Relaxed structures from a DFT study of Sc(acac)3 adsorbed on Al/Sc-terminated Al3Sc(111) precovered with 1.5 acac per nm²

They can include metastable forms and reference structures, such as a clean host or a free molecule. Learned potentials proposed many of the starting structures, and made any amorphous part.

A slab (Al84C30H42O12Sc29), relaxed in rev-vdW-DF2 with the first 56 atoms held:
197
Lattice="15.3199 0 0 -7.66 13.2674 0 0 0 35" pbc="T T F"
Sc 0 0 6
Al 7.66 0 6
Al 2.736 0.948 6
Al 10.396 0.948 6
Sc 5.471 1.895 6
Al 13.131 1.895 6
Al 0.547 2.843 6
Al 8.207 2.843 6
Al 3.283 3.791 6
Sc 10.943 3.791 6
Al -1.641 4.738 6
Al 6.019 4.738 6
Sc 1.094 5.686 6
Al 8.754 5.686 6
Al -3.83 6.634 6
Al 3.83 6.634 6
Al -1.094 7.581 6
Sc 6.566 7.581 6
Al 1.641 8.529 6
Al 9.301 8.529 6
Sc -3.283 9.477 6
Al 4.377 9.477 6
Al -0.547 10.424 6
Al 7.113 10.424 6
Al -5.471 11.372 6
Sc 2.189 11.372 6
Al -2.736 12.32 6
Al 4.924 12.32 6
Al 6.019 0.316 8.364
Al 13.678 0.316 8.364
Al 1.094 1.264 8.364
Sc 8.754 1.264 8.364
Al 3.83 2.211 8.364
Al 11.49 2.211 8.364
Sc -1.094 3.159 8.364
Al 6.566 3.159 8.364
Al 1.641 4.107 8.364
Al 9.301 4.107 8.364
Sc 4.377 5.054 8.364
Al 12.037 5.054 8.364
Al -0.547 6.002 8.364
Al 7.113 6.002 8.364
Al 2.189 6.95 8.364
Sc 9.848 6.95 8.364
Al -2.736 7.897 8.364
Al 4.924 7.897 8.364
Sc 0 8.845 8.364
Al 7.66 8.845 8.364
Al -4.924 9.793 8.364
Al 2.736 9.793 8.364
Al -2.189 10.74 8.364
Sc 5.471 10.74 8.364
Al 0.547 11.688 8.364
Al 8.207 11.688 8.364
Sc -4.377 12.636 8.364
Al 3.283 12.636 8.364
Al -0.555 1.586 10.677
Sc 7.663 4.44 10.677
Sc -2.172 6.303 10.666
Al 5.473 6.327 10.745
Sc 3.28 8.231 10.66
Sc -1.111 12.001 10.675
Al 6.57 11.991 10.674
Al -6 12.963 10.672
Al 4.362 0.63 10.758
Al 7.1 1.587 10.764
Al 9.826 2.504 10.799
Al 4.914 3.508 10.791
Al 12.59 3.461 10.761
Al -0.015 4.393 10.832
Al 2.756 5.389 10.82
Al 10.394 5.369 10.765
Al 0.548 7.293 10.797
Al 8.23 7.273 10.756
Al -4.365 8.184 10.807
Al -1.617 9.143 10.794
Al 6.031 9.199 10.78
Al 1.057 10.092 10.791
Sc 8.794 10.119 10.794
Al -3.836 11.086 10.821
Al 3.842 11.055 10.819
Al 1.613 12.966 10.815
Sc 12.025 0.605 10.868
Sc 2.188 2.558 10.85
Sc 7.666 13.239 12.938
Al 2.661 0.784 13.041
Al 7.513 0.021 13.142
Sc 5.397 1.93 13.147
Al 13.305 1.911 13.062
Al 8.092 2.859 13.115
Al -1.659 4.74 13.118
Al 6.075 4.828 13.137
Al 11.55 6.502 13.139
Al 3.903 6.75 13.117
Sc 6.593 7.609 13.076
Al 4.321 9.466 13.106
Al 7.12 10.498 13.112
Al -2.736 12.314 13.122
Sc 10.928 3.724 13.152
Sc 1.132 5.682 13.199
Al 8.782 5.678 13.189
Al -1.075 7.579 13.225
Al 9.343 8.355 13.225
Al 1.614 8.549 13.228
Sc -3.296 9.425 13.179
Al -0.561 10.396 13.216
Sc 2.146 11.402 13.176
Al 10.106 1.007 13.42
Al 0.469 2.762 13.384
Al 3.481 3.991 13.407
Al 5.062 12.175 13.415
Al -5.477 11.488 13.478
O 7.712 9.007 14.322
O -4.868 9.003 14.542
O 2.236 4.602 14.63
O 2.644 12.871 14.602
O 10.846 2.245 14.672
O 4.149 2.709 14.675
C 1.309 3.582 15.152
C -5.204 10.285 15.224
C 3.986 12.635 15.168
C 11.75 1.88 15.649
H -3.085 10.752 15.581
C 3.36 2.144 15.653
H -0.213 5.063 15.682
C 7.812 9.384 15.672
C 12.155 0.599 15.822
C 2.061 2.493 15.821
H 3.496 10.588 15.758
H 4.566 0.382 15.908
H 12.567 3.855 15.932
H 5.71 9.183 16.059
C 8.899 10.075 16.055
C -4.032 10.62 16.137
C 0.386 4.264 16.152
C 3.862 11.527 16.207
C 4.095 1.174 16.518
C 12.154 3.02 16.526
C 6.679 8.912 16.512
H 12.909 0.435 16.598
H 1.504 1.939 16.58
H -0.32 3.536 16.577
H 6.7 7.81 16.591
H 4.844 11.32 16.659
H -4.223 11.565 16.666
H -3.883 9.819 16.884
H 0.971 4.709 16.976
H 3.163 11.826 17.009
H 4.907 1.694 17.055
H 11.267 3.408 17.057
H 8.93 10.423 17.092
H 3.427 0.711 17.256
H 12.898 2.706 17.268
H 6.737 9.331 17.526
H 2.603 3.101 18.68
H 2.362 5.376 19.175
H 1.287 2.085 19.353
H 2.316 7.699 19.489
C 2.144 2.73 19.603
H 12.382 4.989 19.649
H 2.867 2.105 20.15
C 1.886 5.179 20.135
H 10.975 4.098 20.322
H 0.872 8.22 20.411
C 1.676 3.84 20.509
C 1.827 7.677 20.471
C 11.811 4.764 20.563
H 11.419 5.722 20.936
C 1.559 6.275 20.952
H 2.449 8.205 21.208
O 1.109 3.477 21.593
C 12.747 4.18 21.591
H 11.599 2.379 21.808
O -1.57 4.904 21.905
C 12.487 2.913 22.142
O 1.035 6.17 22.113
C 13.291 2.315 23.129
Sc 0.125 4.564 23.107
H 11.998 0.566 23.246
H 13.742 0.267 23.531
O -0.97 2.847 23.607
C 12.913 0.971 23.693
O 1.621 4.124 24.506
O -0.556 5.772 24.675
H 12.78 1.06 24.782
C 1.813 4.467 25.722
H 3.92 4.134 25.835
C -0.151 5.97 25.871
H -0.965 7.915 26.205
H 2.934 2.765 26.361
C 3.015 3.861 26.398
C 0.984 5.355 26.428
H -2.012 6.589 26.721
C -0.967 6.931 26.696
H 3.123 4.186 27.439
H 1.241 5.588 27.46
H -0.59 7.034 27.72

A slab (Al84C15H21O6Sc28), relaxed in rev-vdW-DF2 with the first 56 atoms held:
154
Lattice="15.3199 0 0 -7.66 13.2674 0 0 0 30" pbc="T T F"
Sc 0 0 6
Al 7.66 0 6
Al 2.736 0.948 6
Al 10.396 0.948 6
Sc 5.471 1.895 6
Al 13.131 1.895 6
Al 0.547 2.843 6
Al 8.207 2.843 6
Al 3.283 3.791 6
Sc 10.943 3.791 6
Al -1.641 4.738 6
Al 6.019 4.738 6
Sc 1.094 5.686 6
Al 8.754 5.686 6
Al -3.83 6.634 6
Al 3.83 6.634 6
Al -1.094 7.581 6
Sc 6.566 7.581 6
Al 1.641 8.529 6
Al 9.301 8.529 6
Sc -3.283 9.477 6
Al 4.377 9.477 6
Al -0.547 10.424 6
Al 7.113 10.424 6
Al -5.471 11.372 6
Sc 2.189 11.372 6
Al -2.736 12.32 6
Al 4.924 12.32 6
Al 6.019 0.316 8.364
Al 13.678 0.316 8.364
Al 1.094 1.264 8.364
Sc 8.754 1.264 8.364
Al 3.83 2.211 8.364
Al 11.49 2.211 8.364
Sc -1.094 3.159 8.364
Al 6.566 3.159 8.364
Al 1.641 4.107 8.364
Al 9.301 4.107 8.364
Sc 4.377 5.054 8.364
Al 12.037 5.054 8.364
Al -0.547 6.002 8.364
Al 7.113 6.002 8.364
Al 2.189 6.95 8.364
Sc 9.848 6.95 8.364
Al -2.736 7.897 8.364
Al 4.924 7.897 8.364
Sc 0 8.845 8.364
Al 7.66 8.845 8.364
Al -4.924 9.793 8.364
Al 2.736 9.793 8.364
Al -2.189 10.74 8.364
Sc 5.471 10.74 8.364
Al 0.547 11.688 8.364
Al 8.207 11.688 8.364
Sc -4.377 12.636 8.364
Al 3.283 12.636 8.364
Sc 12.074 0.65 10.709
Sc 2.217 2.553 10.691
Al 12.574 3.505 10.728
Sc -2.177 6.309 10.711
Al 5.481 6.356 10.736
Al 0.533 7.257 10.721
Al 1.07 10.093 10.735
Al 3.825 11.055 10.726
Sc -1.1 11.992 10.706
Al 6.607 12.085 10.701
Al 4.37 0.616 10.799
Al -0.532 1.637 10.833
Al 7.146 1.561 10.82
Al 9.847 2.499 10.809
Al 4.938 3.498 10.777
Al -0.016 4.401 10.752
Al 2.797 5.372 10.764
Al 10.373 5.424 10.824
Al 8.201 7.293 10.758
Al -4.367 8.19 10.752
Sc 3.279 8.236 10.764
Al -1.59 9.146 10.77
Al 6.008 9.23 10.804
Sc 8.756 10.128 10.773
Al -3.829 11.087 10.759
Al 1.643 12.947 10.763
Al -5.998 12.988 10.808
Sc 7.682 4.408 10.851
Al 4.937 12.203 12.931
Sc 1.061 5.663 13.032
Sc -3.247 9.476 13.05
Al 10.456 0.809 13.125
Al 0.613 2.916 13.146
Sc 10.904 3.781 13.147
Al 5.904 4.88 13.057
Al 3.754 6.558 13.146
Al 1.459 8.421 13.072
Al 9.426 8.458 13.117
Al 7.098 10.551 13.105
Sc 2.192 11.262 13.105
Al -5.347 11.377 13.14
Al 2.79 0.97 13.21
Sc 5.516 1.906 13.181
Al 13.09 2.005 13.191
Al 3.294 3.808 13.232
Al -1.636 4.703 13.244
Al -3.775 6.647 13.165
Sc 6.522 7.729 13.187
Al 0.053 13.141 13.166
Sc 0.002 0.07 13.33
Al -1.127 7.552 13.315
Al 4.322 9.374 13.283
Al -0.565 10.386 13.251
Al -2.742 12.314 13.263
Al 8.297 2.553 13.448
Al 8.728 5.856 13.374
O 7.092 9.384 14.536
O 9.434 3.434 14.621
O 3.193 10.157 14.638
O 13.871 1.046 14.672
O 6.86 2.59 14.701
C 5.754 9.018 15.006
O -7.164 12.456 15.135
C 8.958 4.723 15.158
H 6.373 6.869 15.239
C 6.728 3.569 15.663
H 10.984 5.343 15.689
C 3.905 10.532 15.744
C 7.652 4.547 15.835
C 5.94 7.732 15.808
H 4.602 3.36 15.912
C 5.158 10.062 15.893
C 13.663 0.978 15.979
H 11.646 1.719 16.038
H 2.945 12.407 16.09
C 9.992 5.228 16.157
H 4.981 7.377 16.211
H 12.89 2.939 16.335
C 7.748 12.503 16.353
C 12.617 1.888 16.537
C 5.521 3.395 16.526
H 9.701 6.216 16.546
H 7.433 5.277 16.619
H 6.653 7.913 16.635
C 3.203 11.486 16.647
C 14.388 0.11 16.786
H 5.748 10.37 16.762
H 8.369 10.545 16.917
H 10.084 4.526 17.007
H 2.257 11.051 17.006
H 5.583 2.437 17.07
H 5.428 4.212 17.254
C 8.434 11.572 17.309
H -5.815 11.825 17.356
H 3.829 11.753 17.508
H 12.5 1.749 17.618
H 14.141 0.106 17.848
H 8.008 11.613 18.32
